Relaxed point defects in NaMg2GaTe4 (I-4)

Each is one defect in a periodic cell, named by the atoms that it adds and removes. Nearby atoms may have rearranged, and its site needn't be the most stable one. Unless it was free, the lattice is the bulk crystal's, which may come from another functional.

One Te vacancy (Ga6Mg12Na6Te23, charge +2), relaxed in r2SCAN+rVV10:
47
Lattice="3.203 -9.609 -6.5422 3.203 9.609 -6.5422 9.609 -3.203 6.5422" pbc="T T T"
Ga 6.348 -3.198 -9.921
Ga 5.93 3.706 -9.371
Mg 10.074 -0.723 -9.137
Te 4.792 -4.767 -8.478
Te 5.182 1.433 -8.545
Te 7.81 -1.902 -8.101
Mg 6.797 -6.014 -7.189
Na 3.387 3.016 -6.652
Mg 12.885 -0.052 -6.481
Mg 6.503 -0.018 -6.473
Na 3.537 -9.212 -6.226
Na 9.453 -3.573 -6.089
Te 14.538 -4.826 -4.922
Te 11.142 -1.46 -4.861
Te 4.704 -1.429 -4.897
Te 4.777 4.974 -4.858
Te 8.098 1.492 -4.82
Te 7.499 -5.387 -4.637
Mg 12.725 -3.26 -3.415
Mg 6.296 -3.129 -3.369
Ga 3.126 0.032 -3.371
Mg 6.514 3.289 -3.372
Ga 9.543 -6.551 -3.346
Ga 9.623 0.017 -3.264
Mg 12.728 3.342 -3.102
Te 4.757 1.573 -1.958
Te 10.938 -4.845 -1.904
Te 8.113 -1.631 -1.85
Te 11.188 -11.249 -1.672
Te 8.19 -8.09 -1.665
Te 1.724 -1.408 -1.655
Te 11.106 1.525 -1.68
Te 8.125 4.904 -1.69
Te 4.607 -4.674 -1.636
Na 6.434 -6.39 -0.067
Na 12.739 -6.36 -0.123
Mg 9.554 -3.234 -0.073
Na 6.408 0.026 -0.102
Mg 9.663 3.257 -0.044
Mg 3.167 -3.02 0.11
Te 11.189 -1.744 1.613
Te 7.985 1.781 1.637
Te 11.131 -7.982 1.792
Te 7.998 -4.676 1.76
Te 4.967 -1.726 1.791
Mg 9.52 -0.067 3.115
Ga 6.504 -3.233 3.335

One Te vacancy (Ga6Mg12Na6Te23, charge -2), relaxed in r2SCAN+rVV10:
47
Lattice="3.203 -9.609 -6.5422 3.203 9.609 -6.5422 9.609 -3.203 6.5422" pbc="T T T"
Ga 6.417 -3.173 -9.758
Te 7.894 -1.348 -8.521
Te 4.767 1.55 -8.238
Te 5.124 -4.911 -8.141
Na 9.362 -3.176 -6.672
Mg 6.281 -0.032 -6.612
Mg 6.34 -7.033 -6.262
Na 3.572 -9.176 -6.087
Te 14.484 -4.897 -4.852
Te 11.116 -1.517 -4.881
Te 8.009 1.417 -4.884
Te 7.895 -5.071 -4.846
Te 4.757 -1.55 -4.802
Te 4.824 5.025 -4.801
Mg 6.25 -9.164 -3.857
Ga 3.55 -6.852 -3.418
Mg 6.45 3.221 -3.369
Ga 9.544 -6.401 -3.273
Mg 12.78 -3.212 -3.292
Ga 9.6 -0.02 -3.329
Mg 6.349 -3.29 -3.217
Ga 3.231 -0.046 -3.246
Te 8.029 -8.03 -1.874
Te 11.025 -4.817 -1.769
Te 8.158 -1.618 -1.784
Te 4.759 1.585 -1.848
Te 11.036 1.605 -1.799
Te 4.573 -4.761 -1.716
Te 1.675 -1.49 -1.657
Te 8.124 4.828 -1.732
Te 11.131 -11.234 -1.596
Mg 9.53 -9.538 -0.021
Na 12.74 -6.532 -0.047
Na 6.407 -6.324 -0.047
Mg 9.622 -3.182 0.024
Mg 3.281 -3.085 0.028
Na 6.472 0.033 0.011
Na 12.781 0.047 0.034
Mg 9.623 3.23 -0.006
Te 11.191 -8.265 1.751
Te 8.038 -4.656 1.793
Te 4.875 -1.671 1.835
Te 11.218 -1.74 1.808
Te 8.079 1.77 1.828
Mg 9.72 -6.45 3.243
Ga 6.455 -3.165 3.333
Mg 9.674 0.014 3.415

One Te vacancy (Ga6Mg12Na6Te23, charge +1, atomic moments summing to 0.5 μB), relaxed in r2SCAN+rVV10:
47
Lattice="3.203 -9.609 -6.5422 3.203 9.609 -6.5422 9.609 -3.203 6.5422" pbc="T T T"
Ga 6.353 -3.251 -9.962
Mg 10.025 -0.752 -9.049
Ga 5.469 4.05 -8.952
Te 5.34 1.369 -8.739
Te 4.761 -4.784 -8.51
Te 7.779 -2.009 -8.057
Mg 6.817 -5.94 -7.21
Na 3.483 2.856 -6.754
Mg 6.427 -0.009 -6.556
Na 3.502 -9.141 -6.133
Na 9.55 -3.613 -6.056
Te 14.528 -4.883 -4.954
Te 11.178 -1.447 -4.878
Te 8.088 1.456 -4.873
Te 4.776 4.925 -4.911
Te 4.73 -1.401 -4.848
Te 7.524 -5.351 -4.655
Ga 9.522 -6.577 -3.366
Mg 12.79 -3.236 -3.39
Mg 6.527 3.266 -3.415
Mg 6.304 -3.122 -3.315
Ga 3.119 0.035 -3.338
Ga 9.633 0.018 -3.292
Ga 9.711 6.378 -3.179
Te 10.921 -4.833 -1.955
Te 4.761 1.606 -1.949
Te 8.131 -1.597 -1.832
Te 8.115 -8.063 -1.675
Te 4.654 -4.646 -1.661
Te 11.172 1.475 -1.723
Te 8.152 4.835 -1.696
Te 11.15 -11.218 -1.639
Te 1.707 -1.373 -1.612
Na 12.785 -6.262 -0.16
Mg 9.556 -3.247 -0.076
Na 6.315 -0.045 -0.08
Mg 9.699 3.166 -0.073
Na 6.414 -6.313 -0.021
Mg 9.677 -9.538 0.083
Mg 3.217 -3.065 0.063
Te 11.204 -1.741 1.605
Te 7.956 1.73 1.607
Te 11.224 -7.939 1.703
Te 8.033 -4.661 1.81
Te 4.903 -1.752 1.87
Mg 9.493 -0.101 3.107
Mg 9.641 -6.328 3.376

One Te vacancy (Ga6Mg12Na6Te23, charge -1, atomic moments summing to 0.3 μB), relaxed in r2SCAN+rVV10:
47
Lattice="3.203 -9.609 -6.5422 3.203 9.609 -6.5422 9.609 -3.203 6.5422" pbc="T T T"
Ga 6.417 -3.175 -9.836
Te 7.868 -1.451 -8.43
Te 4.908 1.578 -8.353
Te 5.025 -4.817 -8.215
Na 9.409 -3.226 -6.608
Mg 6.275 0.001 -6.588
Na 3.235 3.195 -6.599
Mg 6.333 -6.679 -6.474
Mg 12.748 0.058 -6.527
Na 3.563 -9.121 -6.083
Te 14.516 -4.878 -4.893
Te 11.123 -1.515 -4.863
Te 7.884 -5.064 -4.799
Te 4.747 -1.516 -4.787
Te 7.989 1.415 -4.844
Te 4.811 4.97 -4.808
Ga 3.56 -6.78 -3.606
Mg 6.409 -9.487 -3.494
Ga 9.577 -6.404 -3.272
Mg 12.819 -3.204 -3.305
Ga 9.594 -0.029 -3.315
Mg 6.428 3.2 -3.316
Mg 6.334 -3.258 -3.209
Ga 3.187 -0.046 -3.242
Te 8.06 -7.984 -1.801
Te 4.57 -4.828 -1.794
Te 11.047 -4.805 -1.782
Te 8.156 -1.631 -1.777
Te 4.709 1.561 -1.783
Te 11.028 1.584 -1.776
Te 8.129 4.833 -1.736
Te 11.117 -11.224 -1.616
Te 1.66 -1.476 -1.619
Na 12.704 -6.49 0.012
Na 6.35 -6.306 0.01
Mg 3.237 -3.185 -0.039
Mg 9.628 -3.19 0.021
Na 6.49 0.016 0.016
Mg 9.634 3.238 -0.015
Te 11.165 -8.226 1.783
Te 8.033 -4.645 1.801
Te 4.866 -1.742 1.76
Te 11.238 -1.728 1.779
Te 8.061 1.783 1.801
Mg 9.673 -6.431 3.293
Ga 6.456 -3.176 3.339
Mg 9.638 0 3.355

One Te vacancy (Ga6Mg12Na6Te23, charge -3, atomic moments summing to 0.5 μB), relaxed in r2SCAN+rVV10:
47
Lattice="3.203 -9.609 -6.5422 3.203 9.609 -6.5422 9.609 -3.203 6.5422" pbc="T T T"
Ga 6.324 -3.146 -9.678
Te 7.967 -1.199 -8.525
Te 4.744 1.591 -8.229
Te 5.056 -5.176 -7.955
Na 9.322 -3.143 -6.735
Mg 6.323 0.019 -6.646
Mg 12.732 0.052 -6.555
Na 3.179 3.296 -6.469
Mg 6.316 -7.095 -6.2
Na 3.61 -9.129 -6.122
Te 7.954 -5.095 -4.867
Te 14.442 -4.747 -4.948
Te 11.08 -1.511 -4.881
Te 7.999 1.439 -4.854
Te 4.796 -1.538 -4.844
Te 4.855 5.043 -4.809
Mg 6.284 -9.153 -3.824
Ga 3.508 -6.855 -3.472
Mg 6.392 3.225 -3.395
Ga 9.606 -6.39 -3.26
Mg 6.392 -3.3 -3.279
Mg 12.795 -3.174 -3.334
Ga 3.253 -0.06 -3.263
Ga 9.59 -0.009 -3.315
Ga 9.603 6.423 -3.231
Te 8.086 -8.008 -1.863
Te 4.613 -4.771 -1.787
Te 11.101 -4.813 -1.757
Te 8.161 -1.639 -1.779
Te 4.766 1.552 -1.84
Te 11.006 1.619 -1.762
Te 8.072 4.807 -1.755
Te 1.699 -1.503 -1.668
Te 11.081 -11.285 -1.61
Na 6.389 -6.345 -0.065
Na 12.763 -6.599 -0.012
Mg 9.644 -3.21 0.015
Mg 3.302 -3.142 0.002
Na 6.502 0.046 0.026
Mg 9.608 3.301 0.013
Te 11.118 -8.242 1.789
Te 8.02 -4.663 1.772
Te 11.221 -1.759 1.801
Te 4.873 -1.671 1.8
Te 8.135 1.761 1.852
Mg 9.667 -6.428 3.272
Mg 9.662 -0.057 3.474

One Na vacancy (Ga6Mg12Na5Te24, charge -1), relaxed in r2SCAN+rVV10:
47
Lattice="3.203 -9.609 -6.5422 3.203 9.609 -6.5422 9.609 -3.203 6.5422" pbc="T T T"
Ga 6.37 -3.155 -9.884
Te 4.951 -4.778 -8.324
Te 7.849 -1.599 -8.31
Te 4.944 1.596 -8.315
Mg 6.309 -6.471 -6.541
Na 9.56 -3.238 -6.549
Mg 6.376 -0.016 -6.541
Na 3.219 3.197 -6.537
Te 4.568 -7.986 -4.983
Te 14.64 -4.81 -4.984
Te 7.963 -5.026 -4.792
Te 4.755 -1.46 -4.759
Te 11.204 -1.469 -4.817
Te 8.019 1.437 -4.799
Te 4.824 4.969 -4.794
Mg 6.31 -9.575 -3.393
Mg 12.909 -3.249 -3.389
Ga 3.216 -6.442 -3.345
Ga 9.616 -6.433 -3.275
Mg 6.397 -3.217 -3.275
Ga 9.642 0.001 -3.277
Mg 6.418 3.211 -3.271
Ga 3.146 -0.036 -3.187
Te 8.16 -8.073 -1.801
Te 4.623 -4.811 -1.77
Te 11.091 -4.794 -1.81
Te 8.173 -1.606 -1.762
Te 4.658 1.61 -1.751
Te 11.069 1.606 -1.739
Te 8.173 4.801 -1.739
Te 11.219 -11.414 -1.551
Te 1.619 -1.387 -1.539
Mg 9.669 -9.659 -0.03
Na 6.431 -6.413 -0.03
Na 12.781 -6.43 -0.004
Mg 9.634 -3.218 0.005
Mg 3.178 -3.138 -0.027
Na 6.448 0.036 0.006
Mg 9.686 3.265 0.049
Te 11.159 -8.124 1.797
Te 8.005 -4.651 1.772
Te 11.221 -1.755 1.771
Te 4.849 -1.74 1.766
Te 8.08 1.755 1.792
Ga 6.46 -3.147 3.348
Mg 9.656 -6.305 3.383
Mg 9.577 -0.091 3.373

One Mg vacancy (Ga6Mg11Na6Te24, charge -2), relaxed in r2SCAN+rVV10:
47
Lattice="3.203 -9.609 -6.5422 3.203 9.609 -6.5422 9.609 -3.203 6.5422" pbc="T T T"
Ga 6.539 -3.232 -9.805
Mg 9.448 -0.048 -9.756
Ga 6.314 3.231 -9.82
Te 4.958 -4.813 -8.327
Te 5.2 1.535 -8.255
Te 7.684 -1.56 -8.231
Na 9.623 -3.054 -6.627
Na 3.285 2.985 -6.597
Mg 6.389 6.341 -6.555
Mg 6.434 -6.364 -6.544
Na 15.984 -3.166 -6.506
Na 3.389 -3.084 -6.494
Na 9.434 3.155 -6.526
Te 4.889 -1.196 -4.853
Te 7.993 1.236 -4.853
Te 4.804 -7.787 -4.809
Te 14.448 -5.005 -4.777
Te 8.043 -4.856 -4.816
Te 4.824 4.829 -4.825
Te 11.288 -1.456 -4.732
Mg 6.349 -3.035 -3.361
Mg 6.49 3.026 -3.356
Ga 9.58 -6.353 -3.272
Ga 3.215 -0.084 -3.27
Ga 9.641 0.074 -3.279
Mg 12.795 3.197 -3.261
Ga 9.561 6.381 -3.27
Mg 12.974 -3.144 -3.197
Te 11.009 -11.206 -1.757
Te 8.094 -7.969 -1.777
Te 4.672 -4.736 -1.844
Te 8.122 4.758 -1.758
Te 11.108 -4.819 -1.746
Te 1.698 -1.608 -1.701
Te 8.205 -1.599 -1.744
Te 4.634 1.595 -1.737
Te 11.138 1.569 -1.67
Mg 9.564 -9.554 -0.001
Mg 9.603 -3.237 0.002
Na 6.372 -0.056 -0.018
Mg 9.629 3.203 0.014
Te 11.224 -8.057 1.667
Te 7.94 -4.692 1.736
Te 7.951 1.759 1.739
Te 4.739 -1.765 1.779
Te 11.164 -1.787 1.796
Mg 9.587 0.012 3.265

One Mg vacancy (Ga6Mg11Na6Te24, charge -1, atomic moments summing to 0.6 μB), relaxed in r2SCAN+rVV10:
47
Lattice="3.203 -9.609 -6.5422 3.203 9.609 -6.5422 9.609 -3.203 6.5422" pbc="T T T"
Ga 6.452 -3.204 -9.863
Mg 9.508 0.003 -9.801
Te 4.945 -4.776 -8.328
Te 7.624 -1.468 -8.318
Te 5.244 1.451 -8.322
Na 9.555 -2.989 -6.641
Na 3.335 2.965 -6.628
Mg 6.378 6.362 -6.562
Na 3.204 -9.567 -6.535
Mg 6.444 -6.303 -6.547
Na 9.378 3.071 -6.514
Na 3.424 -3.05 -6.448
Te 14.418 -4.989 -4.854
Te 4.838 -7.78 -4.85
Te 8.073 -4.844 -4.804
Te 5.005 -1.158 -4.783
Te 7.876 1.179 -4.771
Te 4.793 4.863 -4.831
Te 11.266 -1.442 -4.747
Ga 3.177 -6.395 -3.312
Ga 9.602 -6.357 -3.262
Mg 12.924 -3.187 -3.255
Mg 6.404 -3.092 -3.295
Mg 6.431 3.094 -3.302
Mg 12.793 3.19 -3.277
Ga 9.556 6.375 -3.268
Ga 3.241 -0.02 -3.25
Ga 9.62 0.015 -3.233
Te 11.015 -11.219 -1.766
Te 8.107 -7.958 -1.759
Te 4.667 -4.764 -1.816
Te 1.727 -1.602 -1.752
Te 11.129 -4.829 -1.729
Te 8.212 -1.63 -1.683
Te 4.638 1.618 -1.695
Te 11.128 1.552 -1.684
Te 8.091 4.788 -1.739
Mg 9.59 -9.557 -0.007
Mg 9.616 -3.283 0.044
Na 6.374 -0.058 0.009
Mg 9.586 3.172 -0.01
Te 11.252 -8.078 1.685
Te 7.899 -4.734 1.73
Te 4.733 -1.773 1.781
Te 11.199 -1.782 1.782
Te 7.952 1.744 1.753
Mg 9.594 0.002 3.267

One Ga vacancy (Ga5Mg12Na6Te24, charge -3), relaxed in r2SCAN+rVV10:
47
Lattice="3.203 -9.609 -6.5422 3.203 9.609 -6.5422 9.609 -3.203 6.5422" pbc="T T T"
Ga 6.408 -3.228 -9.829
Te 5.015 1.556 -8.371
Te 4.987 -4.819 -8.257
Te 7.853 -1.638 -8.309
Na 3.286 3.096 -6.67
Na 9.63 -3.199 -6.572
Mg 6.244 -0.027 -6.619
Mg 6.428 -6.541 -6.486
Na 3.287 -9.525 -6.392
Te 8.038 1.406 -4.895
Te 4.791 4.989 -4.887
Te 14.386 -4.982 -4.795
Te 8.04 -4.925 -4.798
Te 11.203 -1.469 -4.792
Te 4.832 -7.757 -4.743
Te 4.809 -1.504 -4.745
Mg 6.297 -9.531 -3.383
Mg 6.434 3.21 -3.433
Ga 3.207 -0.03 -3.271
Ga 9.626 0.013 -3.3
Ga 9.555 -6.407 -3.248
Mg 12.863 -3.162 -3.156
Mg 6.355 -3.284 -3.123
Te 8.099 -8.019 -1.773
Te 4.583 -4.794 -1.799
Te 4.718 1.634 -1.848
Te 11.067 1.613 -1.76
Te 8.152 4.772 -1.79
Te 11.064 -4.842 -1.742
Te 8.182 -1.576 -1.744
Te 1.716 -1.539 -1.724
Te 11.037 -11.198 -1.646
Na 6.359 -6.276 -0.093
Mg 3.347 -3.181 -0.085
Mg 9.629 -3.201 0.005
Na 6.352 -0.017 -0.012
Mg 9.596 3.165 0.003
Mg 9.601 -9.425 0.1
Na 12.732 -6.501 0.097
Te 11.183 -8.193 1.841
Te 8 -4.62 1.775
Te 4.804 -1.731 1.824
Te 11.221 -1.719 1.764
Te 7.984 1.718 1.781
Mg 9.682 -6.433 3.171
Ga 6.433 -3.157 3.305
Mg 9.603 -0.017 3.35

One Ga vacancy (Ga5Mg12Na6Te24, charge -2, atomic moments summing to 0.6 μB), relaxed in r2SCAN+rVV10:
47
Lattice="3.203 -9.609 -6.5422 3.203 9.609 -6.5422 9.609 -3.203 6.5422" pbc="T T T"
Na 6.444 0.039 -12.965
Ga 6.409 -3.236 -9.843
Te 5.113 1.545 -8.509
Te 4.994 -4.826 -8.269
Te 7.833 -1.64 -8.303
Na 3.358 3.038 -6.727
Na 9.625 -3.206 -6.578
Mg 6.261 0.013 -6.616
Mg 6.439 -6.481 -6.476
Na 3.191 -3.296 -6.458
Te 8.04 1.437 -4.893
Te 4.788 4.961 -4.892
Te 4.831 -7.812 -4.769
Te 14.377 -5.003 -4.796
Te 8.045 -4.923 -4.766
Te 4.808 -1.458 -4.763
Te 11.198 -1.482 -4.778
Mg 6.422 3.202 -3.395
Mg 6.325 -9.535 -3.296
Ga 3.211 -0.003 -3.268
Ga 9.619 0.016 -3.302
Ga 9.567 -6.41 -3.219
Mg 6.371 -3.23 -3.163
Mg 12.85 -3.198 -3.165
Te 4.47 -4.741 -1.954
Te 4.705 1.63 -1.808
Te 8.155 4.767 -1.78
Te 11.048 -11.195 -1.667
Te 8.092 -7.975 -1.694
Te 11.074 -4.855 -1.702
Te 8.185 -1.578 -1.74
Te 1.753 -1.546 -1.714
Te 11.068 1.578 -1.73
Na 6.25 -6.192 -0.14
Mg 3.347 -3.198 -0.037
Mg 9.628 -3.204 0.021
Na 6.361 -0.025 -0.008
Mg 9.576 3.147 0.014
Mg 9.608 -9.491 0.112
Te 11.243 -1.714 1.747
Te 11.193 -8.147 1.839
Te 7.98 -4.645 1.766
Te 4.804 -1.723 1.838
Te 7.963 1.712 1.8
Mg 9.646 -6.419 3.251
Ga 6.429 -3.171 3.312
Mg 9.616 -0.016 3.325

One interstitial Te atom (Ga6Mg12Na6Te25, charge -2), loosely relaxed in r2SCAN+rVV10:
49
Lattice="3.203 -9.609 -6.5422 3.203 9.609 -6.5422 9.609 -3.203 6.5422" pbc="T T T"
Ga 6.326 -3.328 -9.759
Te 7.864 -1.615 -8.361
Te 4.967 1.729 -8.369
Te 4.843 -4.875 -8.21
Mg 5.95 6.225 -6.863
Mg 6.401 0.022 -6.674
Na 9.671 -3.168 -6.626
Mg 6.421 -6.41 -6.517
Na 9.306 3.457 -6.5
Na 4.29 8.878 -5.888
Te 4.723 -1.314 -4.884
Te 11.239 -1.344 -4.928
Te 14.533 -4.975 -4.791
Te 7.99 -4.788 -4.835
Te 7.976 1.442 -4.845
Te 4.641 4.777 -4.814
Te 11.265 -7.602 -4.74
Te 4.966 -7.782 -4.605
Mg 12.914 -3.068 -3.451
Ga 3.22 -6.305 -3.414
Mg 6.364 -3.028 -3.35
Ga 9.601 -6.19 -3.257
Ga 3.08 0.041 -3.288
Ga 9.615 0.015 -3.333
Mg 6.404 3.203 -3.293
Mg 6.734 -9.567 -3.198
Te 9.629 -10.415 -3.142
Te 1.502 -1.743 -2.163
Te 4.58 -4.655 -1.909
Te 11.061 1.648 -1.85
Te 11.112 -4.516 -1.836
Te 4.656 1.577 -1.757
Te 8.224 4.864 -1.828
Te 8.093 -1.464 -1.741
Te 8.179 -7.554 -1.501
Te 11.87 -11.825 -0.792
Mg 9.821 -9.807 -0.372
Na 12.739 -6.256 -0.101
Na 12.614 -0.122 -0.062
Mg 9.567 -3.112 0.01
Mg 9.623 3.315 -0.039
Na 6.31 0.01 0.275
Te 3.94 -1.552 1.127
Te 11.227 -8.22 1.497
Te 7.899 -4.56 1.702
Te 11.009 -1.631 1.882
Mg 9.473 -6.539 2.849
Mg 9.248 -0.216 3.662
Ga 7.097 -3.248 3.876

One interstitial Te atom (Ga6Mg12Na6Te25, charge -1, atomic moments summing to 0.6 μB), loosely relaxed in r2SCAN+rVV10:
49
Lattice="3.203 -9.609 -6.5422 3.203 9.609 -6.5422 9.609 -3.203 6.5422" pbc="T T T"
Ga 6.452 -3.232 -9.738
Te 7.805 -1.522 -8.258
Te 4.887 1.77 -8.28
Te 5.124 -4.932 -8.222
Na 9.729 -3.201 -6.809
Mg 6.348 0.105 -6.585
Mg 6.548 -6.719 -6.515
Na 9.258 3.481 -6.549
Na 3.395 3.377 -6.289
Na 3.965 9.152 -5.938
Te 8.142 -4.997 -4.951
Te 4.744 -1.462 -4.97
Te 11.227 -1.529 -4.883
Te 8.129 1.38 -4.855
Te 14.46 -5.053 -4.752
Te 5.115 5.226 -4.736
Te 4.662 -7.532 -4.591
Te 11.257 -8.017 -4.52
Mg 6.436 -3.22 -3.511
Mg 12.592 3.121 -3.469
Ga 3.15 -0.012 -3.449
Mg 6.609 3.231 -3.395
Ga 2.96 -6.11 -3.314
Mg 12.894 -3.147 -3.31
Ga 9.686 -0.116 -3.299
Ga 9.64 -6.328 -3.232
Mg 6.298 -9.281 -3.063
Te 8.785 -10.88 -3.034
Ga 10.074 6.179 -2.69
Te 1.506 -1.575 -2.098
Te 4.727 1.65 -2.102
Te 4.533 -4.518 -1.882
Te 11.149 -4.726 -1.766
Te 8.111 -1.666 -1.844
Te 11.137 1.434 -1.725
Te 8.334 4.503 -1.573
Te 8.099 -7.585 -1.527
Te 11.665 -11.575 -1.089
Mg 9.541 -9.792 -0.343
Mg 3.091 -2.859 -0.236
Na 12.806 -6.533 -0.119
Na 6.531 0.181 -0.132
Mg 9.578 -3.22 -0.027
Mg 9.685 2.898 0.197
Te 3.861 -0.507 0.906
Te 10.97 -8.133 1.546
Te 7.864 -4.597 1.727
Te 11.161 -1.672 1.655
Mg 9.65 -0.217 3.551

One interstitial Ga atom (Ga7Mg12Na6Te24, charge +3), relaxed in r2SCAN+rVV10:
49
Lattice="3.203 -9.609 -6.5422 3.203 9.609 -6.5422 9.609 -3.203 6.5422" pbc="T T T"
Ga 6.459 -3.185 -9.827
Mg 9.32 0.029 -9.828
Ga 6.374 3.192 -9.848
Te 7.764 -1.559 -8.253
Te 4.919 1.649 -8.323
Te 5.154 -4.798 -8.224
Na 9.533 -3.255 -6.684
Na 3.284 -3.279 -6.6
Mg 6.497 -6.524 -6.533
Mg 6.324 0.065 -6.525
Na 15.852 -3.403 -6.374
Mg 12.806 -0.075 -6.363
Na 3.478 3.401 -6.424
Te 4.698 -7.87 -4.905
Te 11.135 -1.606 -4.862
Te 8.037 -4.975 -4.814
Te 4.752 -1.464 -4.841
Te 8.08 1.42 -4.85
Te 14.203 -5.18 -4.711
Te 5.099 5.205 -4.737
Te 11.284 -7.88 -4.549
Ga 9.655 -9.658 -3.469
Mg 6.391 -3.172 -3.358
Ga 3.204 0.007 -3.355
Ga 9.619 -0.078 -3.343
Mg 6.45 3.119 -3.349
Ga 9.623 6.08 -3.27
Ga 9.655 -6.127 -3.193
Mg 12.788 -3.181 -3.241
Te 11.043 -11.232 -1.857
Te 8.245 -8.096 -1.869
Te 4.699 -4.832 -1.843
Te 8.147 -1.625 -1.817
Te 1.622 -1.458 -1.831
Te 11.197 1.404 -1.836
Te 4.679 1.567 -1.832
Te 8.159 4.66 -1.69
Te 11.113 -4.754 -1.599
Mg 3.145 -3.154 -0.34
Mg 9.767 3.005 -0.198
Na 6.388 -6.436 -0.068
Na 6.486 0.056 -0.147
Mg 9.604 -3.071 0.008
Te 11.34 -1.664 1.635
Te 11.255 -8.141 1.694
Te 8.045 -4.704 1.659
Te 4.829 -1.766 1.899
Mg 9.629 -6.456 3.224
Mg 9.98 -0.052 3.374

One interstitial Ga atom (Ga7Mg12Na6Te24, charge +1), relaxed in r2SCAN+rVV10:
49
Lattice="3.203 -9.609 -6.5422 3.203 9.609 -6.5422 9.609 -3.203 6.5422" pbc="T T T"
Ga 6.512 -3.045 -9.703
Te 5.078 1.468 -8.411
Te 4.985 -4.776 -8.33
Te 8.002 -1.553 -8.222
Na 3.367 3.031 -6.747
Mg 6.441 -6.406 -6.562
Na 9.658 -3.227 -6.461
Mg 6.455 -0.002 -6.492
Mg 12.788 0.031 -6.514
Na 3.202 9.579 -6.532
Te 4.803 -7.843 -4.85
Te 14.406 -4.974 -4.783
Te 7.994 -4.941 -4.778
Te 4.798 -1.456 -4.805
Te 11.197 -1.406 -4.752
Te 8.046 1.484 -4.779
Te 4.729 4.998 -4.816
Mg 6.447 -9.546 -3.319
Ga 3.232 -6.4 -3.31
Mg 6.386 -3.201 -3.256
Mg 12.763 -3.207 -3.278
Ga 3.218 -0.019 -3.272
Mg 6.35 3.169 -3.312
Ga 9.558 6.396 -3.303
Ga 9.574 -6.367 -3.239
Ga 9.578 0 -3.237
Te 1.726 -1.58 -1.775
Te 4.66 1.578 -1.76
Te 8.06 4.813 -1.814
Te 10.967 -11.291 -1.678
Te 8.157 -7.985 -1.739
Te 4.649 -4.833 -1.746
Te 11.058 -4.796 -1.73
Te 8.132 -1.59 -1.736
Te 11.058 1.602 -1.71
Mg 3.188 -3.188 -0.062
Mg 9.492 3.252 -0.073
Na 6.433 -6.379 0.006
Na 12.814 -6.415 -0.012
Mg 9.613 -3.165 0.004
Na 6.408 0.014 0.009
Ga 11.267 1.495 1.622
Te 4.782 -1.757 1.716
Te 11.219 -8.148 1.76
Te 8.012 -4.619 1.762
Te 11.241 -1.702 1.773
Te 7.983 1.761 1.806
Mg 9.6 -6.4 3.264
Mg 9.476 -0.103 3.378

Te in place of one Na atom (Ga6Mg12Na5Te25, charge +1), relaxed in r2SCAN+rVV10:
48
Lattice="3.203 -9.609 -6.5422 3.203 9.609 -6.5422 9.609 -3.203 6.5422" pbc="T T T"
Ga 6.531 -3.177 -9.697
Te 4.997 -4.721 -8.211
Te 7.945 -1.547 -8.241
Te 4.967 1.658 -8.23
Na 9.531 -3.303 -6.492
Mg 6.429 0.032 -6.521
Mg 6.422 6.359 -6.451
Mg 6.297 -6.467 -6.436
Mg 12.833 -0.025 -6.418
Te 4.573 -7.925 -4.839
Te 11.15 -1.491 -4.809
Te 4.823 -1.424 -4.774
Te 8.042 1.497 -4.791
Te 4.774 4.945 -4.751
Te 7.957 -5.036 -4.726
Te 14.372 -5.011 -4.657
Ga 9.495 6.39 -3.381
Mg 6.335 -9.491 -3.322
Ga 9.662 -6.406 -3.268
Ga 9.587 -0.003 -3.284
Ga 3.325 0.146 -3.31
Mg 6.43 3.209 -3.253
Mg 12.653 3.192 -3.324
Ga 3.211 -6.38 -3.246
Mg 6.418 -3.2 -3.243
Mg 12.816 -3.072 -3.213
Te 1.922 -1.769 -1.98
Te 11.016 -11.183 -1.87
Te 8.29 -8.117 -1.799
Te 11.113 -4.798 -1.766
Te 8.168 -1.598 -1.754
Te 4.657 -4.78 -1.723
Te 11.054 1.551 -1.747
Te 4.665 1.66 -1.681
Te 8.154 4.846 -1.742
Te 12.371 5.751 -0.68
Na 6.467 -6.496 -0.129
Mg 9.626 -3.213 -0.026
Na 6.44 0 -0.011
Na 12.788 -0.001 0.038
Mg 9.644 3.219 -0.048
Na 12.781 -6.381 0.057
Te 7.927 -4.635 1.676
Te 4.753 -1.667 1.727
Te 8.041 1.763 1.732
Te 11.193 -8.135 1.794
Te 11.193 -1.754 1.789
Mg 9.741 0.133 3.257

Te in place of one Na atom (Ga6Mg12Na5Te25, charge +3), relaxed in r2SCAN+rVV10:
48
Lattice="3.203 -9.609 -6.5422 3.203 9.609 -6.5422 9.609 -3.203 6.5422" pbc="T T T"
Ga 6.56 -3.195 -9.787
Ga 6.227 3.241 -9.744
Te 4.906 1.509 -8.353
Te 4.954 -4.644 -8.308
Te 7.904 -1.556 -8.306
Mg 6.434 -6.357 -6.754
Na 9.33 -3.391 -6.453
Mg 6.413 0.028 -6.519
Na 3.199 3.085 -6.521
Te 3.215 9.589 -6.544
Mg 12.698 0.015 -6.358
Mg 6.512 6.314 -6.389
Te 11.014 -1.533 -4.885
Te 4.833 -7.787 -4.816
Te 11.353 -7.708 -4.763
Te 14.372 -4.989 -4.84
Te 4.756 -1.434 -4.798
Te 8.057 1.505 -4.848
Te 4.774 4.912 -4.809
Te 7.774 -5.148 -4.655
Mg 6.505 -9.727 -3.308
Ga 9.63 -6.4 -3.273
Mg 12.646 -3.121 -3.317
Ga 9.526 -0.034 -3.31
Ga 3.273 0.113 -3.318
Mg 6.461 3.2 -3.309
Ga 9.583 6.297 -3.306
Mg 6.329 -3.165 -3.242
Mg 12.719 3.13 -3.231
Te 8.279 -8.148 -1.841
Te 4.587 -4.844 -1.766
Te 11.03 -4.79 -1.77
Te 8.101 -1.606 -1.761
Te 11.068 1.453 -1.76
Te 4.735 1.584 -1.75
Te 10.999 -11.121 -1.716
Te 1.886 -1.685 -1.733
Te 8.085 4.887 -1.718
Mg 9.597 3.161 -0.23
Na 6.507 -6.452 -0.143
Na 12.755 -6.348 -0.004
Mg 9.566 -3.195 -0.015
Na 6.579 0.125 0.035
Te 4.974 -1.731 1.694
Te 11.19 -8.114 1.753
Te 8.012 -4.703 1.774
Te 11.152 -1.771 1.809
Mg 9.707 0.101 3.26
